Relaxed crystal structures

TiMn2Au2 (I4/mmm), relaxed in r2SCAN:
{"group": "I4/mmm", "cell": {"a": 3.383, "c": 14.266}, "sites": [["Ti", "2a", 0, 0, 0], ["Au", "4e", 0, 0, 0.3961], ["Mn", "4e", 0, 0, 0.2009]]}

Ti2Mn4Pd2Au (I4/mmm), relaxed in r2SCAN:
{"group": "I4/mmm", "cell": {"a": 3.214, "c": 26.825}, "sites": [["Au", "2a", 0, 0, 0], ["Mn", "4e", 0, 0, 0.4438], ["Mn", "4e", 0, 0, 0.107], ["Pd", "4e", 0, 0, 0.3365], ["Ti", "4e", 0, 0, 0.2187]]}

Ti2Mn4Pd3 (P4/nmm), relaxed in r2SCAN:
{"group": "P4/nmm", "origin": 2, "cell": {"a": 3.175, "c": 27.046}, "sites": [["Mn", "2c", 0.25, 0.25, 0.0254], ["Pd", "2c", 0.25, 0.25, 0.9176], ["Ti", "2c", 0.25, 0.25, 0.138], ["Ti", "2c", 0.25, 0.25, 0.7994], ["Pd", "2c", 0.25, 0.25, 0.2562], ["Mn", "2c", 0.25, 0.25, 0.6863], ["Mn", "2c", 0.25, 0.25, 0.3657], ["Pd", "2c", 0.25, 0.25, 0.5805], ["Mn", "2c", 0.25, 0.25, 0.4737]]}

Ti2Mn4Au3 (P4/nmm), relaxed in r2SCAN:
{"group": "P4/nmm", "origin": 2, "cell": {"a": 3.285, "c": 26.662}, "sites": [["Mn", "2c", 0.25, 0.25, 0.0252], ["Au", "2c", 0.25, 0.25, 0.9177], ["Ti", "2c", 0.25, 0.25, 0.1398], ["Ti", "2c", 0.25, 0.25, 0.8002], ["Au", "2c", 0.25, 0.25, 0.2574], ["Mn", "2c", 0.25, 0.25, 0.6856], ["Mn", "2c", 0.25, 0.25, 0.3655], ["Au", "2c", 0.25, 0.25, 0.58], ["Mn", "2c", 0.25, 0.25, 0.4741]]}
